Relaxed structures: I4/mmm BaO2(001) on Fd-3m Si(100)

5 cells of BaO2(001) on 5 of Si(100), with [1-20] along [01-3]; the film is strained by +1.3% and +1.3% in the plane and −0.3% along its normal. The learned potential PET-MAD placed the film on the substrate, for up to three pairs of terminations. DFT then relaxed up to 6 Å on each side of the interface, with the rest of the substrate held and the rest of the film rigid, and the same atoms of each slab alone.

The interface (30 Ba, 10 H, 60 O and 85 Si atoms), relaxed in r2SCAN+rVV10:
185
Lattice="3.8403 7.6806 0 -7.6806 3.8403 0 0 0 57.6" pbc="T T F"
H -1.918 1.659 6.715
H -5.758 5.5 6.715
H -1.918 5.5 6.715
H 1.923 5.5 6.715
H -1.918 9.34 6.715
H -5.766 3.691 7.865
H -1.926 3.691 7.865
H -5.766 7.531 7.865
H -1.926 7.531 7.865
H 1.915 7.531 7.865
Si -1.92 2.223 8.089
Si -5.761 6.063 8.089
Si -1.92 6.063 8.089
Si 1.92 6.063 8.089
Si -1.92 9.904 8.089
Si -0.001 1.895 9.38
Si -3.842 5.736 9.38
Si -0.001 5.736 9.38
Si -3.842 9.576 9.38
Si -0.001 9.576 9.38
Si -3.84 3.818 10.737
Si 0 3.818 10.737
Si -3.84 7.658 10.737
Si 0 7.658 10.737
Si -3.84 11.498 10.737
Si -5.761 3.842 12.093
Si -1.921 3.842 12.093
Si 1.92 3.842 12.093
Si -1.921 7.683 12.093
Si 1.92 7.683 12.093
Si -1.92 1.92 13.447
Si -5.76 5.76 13.447
Si -1.92 5.76 13.447
Si 1.92 5.76 13.447
Si -1.92 9.601 13.447
Si -3.84 1.92 14.805
Si 0 1.92 14.805
Si -3.84 5.76 14.805
Si 0 5.76 14.805
Si -3.84 9.601 14.805
Si 0 0 16.163
Si -3.84 3.84 16.163
Si 0 3.84 16.163
Si -3.84 7.681 16.163
Si 0 7.681 16.163
Si -5.76 3.84 17.52
Si -1.92 3.84 17.52
Si 1.92 3.84 17.52
Si -1.92 7.681 17.52
Si 1.92 7.681 17.52
Si -1.92 1.92 18.878
Si -5.76 5.76 18.878
Si -1.92 5.76 18.878
Si 1.92 5.76 18.878
Si -1.92 9.601 18.878
Si -3.84 1.92 20.236
Si 0 1.92 20.236
Si -3.84 5.76 20.236
Si 0 5.76 20.236
Si -3.84 9.601 20.236
Si 0 0 21.594
Si -3.84 3.84 21.594
Si 0 3.84 21.594
Si -3.84 7.681 21.594
Si 0 7.681 21.594
Si -5.76 3.84 22.951
Si -1.92 3.84 22.951
Si 1.92 3.84 22.951
Si -1.92 7.681 22.951
Si 1.92 7.681 22.951
Si -1.92 1.92 24.309
Si -5.76 5.76 24.309
Si -1.92 5.76 24.309
Si 1.92 5.76 24.309
Si -1.92 9.601 24.309
Si -0.01 9.552 25.638
Si 0.01 1.922 25.7
Si 0.005 5.676 25.671
Si -3.847 5.786 25.66
Si -3.845 9.66 25.678
Si -3.867 3.807 26.94
Si -0.011 7.607 26.977
Si -3.873 7.745 27.005
Si 0.001 3.798 27.122
Si -7.659 3.87 27.119
Si -2.013 3.815 28.337
Si -1.945 7.68 28.332
Si 1.855 7.732 28.392
Si -5.692 3.893 28.481
Si -5.731 7.585 28.499
Si -1.083 9.573 29.359
Si 2.417 5.775 29.533
Si -2.412 5.74 29.602
Si -2.443 1.943 29.724
Si -4.881 5.745 29.769
O -4.107 9.664 30.575
O -1.553 5.679 30.909
O -1.861 1.87 31.185
O -5.474 5.499 31.337
O -4.774 6.293 32.4
O 0.696 5.486 32.528
Ba -0.018 2.734 33.053
Ba -4.29 9.101 33.203
Ba -5.069 3.475 33.297
Ba -1.902 5.892 33.317
Ba 1.035 8.177 33.279
O -1.64 8.629 33.665
O -0.099 0.114 33.762
O -2.48 3.251 33.864
O 0.772 5.391 33.986
O 0.356 2.8 35.805
O -5.106 3.657 35.821
O -2.11 5.928 35.828
O 1.001 8.127 35.822
O -4.335 8.847 35.815
Ba -0.13 0.119 36.422
Ba -2.406 3.184 36.446
Ba -1.649 8.586 36.461
Ba 0.657 5.473 36.583
Ba -4.736 6.257 36.707
O 0.267 2.8 37.289
O -5.109 3.568 37.289
O -2.037 5.873 37.289
O 1.035 8.177 37.289
O -4.341 8.945 37.289
O -0.116 0.112 39.195
O -2.42 3.184 39.195
O 0.652 5.489 39.195
O -4.724 6.257 39.195
O -1.652 8.561 39.195
Ba 0.269 2.802 39.94
Ba -5.108 3.57 39.94
Ba -2.035 5.874 39.94
Ba 1.037 8.178 39.94
Ba -4.34 8.946 39.94
O -0.117 0.112 40.686
O -2.421 3.184 40.686
O 0.651 5.489 40.686
O -4.725 6.257 40.686
O -1.653 8.561 40.686
O 0.269 2.801 42.591
O -5.108 3.569 42.591
O -2.036 5.873 42.591
O 1.037 8.177 42.591
O -4.34 8.945 42.591
Ba -0.115 0.114 43.336
Ba -2.42 3.186 43.336
Ba 0.653 5.49 43.336
Ba -4.724 6.258 43.336
Ba -1.651 8.562 43.336
O 0.267 2.8 44.082
O -5.109 3.568 44.082
O -2.037 5.873 44.082
O 1.035 8.177 44.082
O -4.341 8.945 44.082
O -0.116 0.112 45.987
O -2.42 3.184 45.987
O 0.652 5.489 45.987
O -4.724 6.257 45.987
O -1.652 8.561 45.987
Ba 0.263 2.796 46.723
Ba -5.113 3.565 46.723
Ba -2.041 5.869 46.723
Ba 1.031 8.173 46.723
Ba -4.345 8.941 46.723
O -0.122 0.113 47.466
O -2.426 3.185 47.466
O 0.646 5.489 47.466
O -4.73 6.257 47.466
O -1.658 8.561 47.466
O 0.263 2.794 49.346
O -5.113 3.562 49.346
O -2.041 5.866 49.346
O 1.031 8.17 49.346
O -4.345 8.938 49.346
Ba -0.121 0.1 50.084
Ba -2.425 3.172 50.084
Ba 0.647 5.476 50.084
Ba -4.729 6.244 50.084
Ba -1.657 8.549 50.084
O 0.262 2.789 50.841
O -5.115 3.557 50.841
O -2.043 5.861 50.841
O 1.03 8.165 50.841
O -4.347 8.933 50.841

The strained slab of I4/mmm BaO2(001) alone (30 Ba and 60 O atoms), relaxed in r2SCAN+rVV10:
90
Lattice="3.8403 7.6806 0 -7.6806 3.8403 0 0 0 32" pbc="T T F"
O -0.127 0.07 6.785
O -2.431 3.142 6.785
O 0.641 5.447 6.785
O -4.736 6.215 6.785
O -1.663 8.519 6.785
Ba 0.258 2.759 7.557
Ba -5.118 3.527 7.557
Ba -2.046 5.831 7.557
Ba 1.026 8.135 7.557
Ba -4.35 8.903 7.557
O -0.128 0.071 8.274
O -2.432 3.144 8.274
O 0.641 5.448 8.274
O -4.736 6.216 8.274
O -1.664 8.52 8.274
O 0.257 2.763 10.174
O -5.12 3.531 10.174
O -2.047 5.835 10.174
O 1.025 8.14 10.175
O -4.351 8.907 10.174
Ba -0.126 0.074 10.911
Ba -2.43 3.146 10.911
Ba 0.642 5.45 10.911
Ba -4.734 6.218 10.911
Ba -1.662 8.522 10.911
O 0.259 2.764 11.651
O -5.117 3.532 11.651
O -2.045 5.836 11.651
O 1.027 8.14 11.651
O -4.349 8.908 11.651
O -0.124 0.076 13.557
O -2.428 3.148 13.557
O 0.644 5.452 13.557
O -4.732 6.22 13.557
O -1.66 8.524 13.557
Ba 0.26 2.765 14.302
Ba -5.116 3.533 14.302
Ba -2.044 5.837 14.302
Ba 1.028 8.141 14.302
Ba -4.348 8.909 14.302
O -0.125 0.075 15.048
O -2.429 3.148 15.048
O 0.643 5.452 15.048
O -4.733 6.22 15.048
O -1.661 8.524 15.048
O 0.26 2.764 16.953
O -5.116 3.532 16.953
O -2.044 5.836 16.953
O 1.028 8.14 16.953
O -4.348 8.908 16.953
Ba -0.124 0.077 17.698
Ba -2.428 3.149 17.698
Ba 0.644 5.453 17.698
Ba -4.732 6.221 17.698
Ba -1.66 8.525 17.698
O 0.259 2.764 18.444
O -5.117 3.532 18.444
O -2.045 5.836 18.444
O 1.027 8.14 18.444
O -4.349 8.908 18.444
O -0.124 0.076 20.349
O -2.428 3.148 20.349
O 0.644 5.452 20.349
O -4.732 6.22 20.349
O -1.66 8.524 20.349
Ba 0.255 2.76 21.085
Ba -5.122 3.528 21.085
Ba -2.049 5.832 21.085
Ba 1.023 8.136 21.085
Ba -4.354 8.904 21.085
O -0.13 0.076 21.828
O -2.434 3.148 21.828
O 0.638 5.452 21.828
O -4.739 6.22 21.828
O -1.666 8.524 21.828
O 0.255 2.757 23.708
O -5.122 3.525 23.708
O -2.049 5.829 23.708
O 1.023 8.133 23.708
O -4.354 8.902 23.708
Ba -2.433 3.135 24.446
Ba 0.639 5.439 24.446
Ba -4.737 6.208 24.446
Ba 3.711 7.744 24.446
Ba -1.665 8.512 24.446
O 0.253 2.752 25.203
O -5.123 3.52 25.203
O -2.051 5.824 25.203
O 1.021 8.129 25.203
O -4.355 8.897 25.203
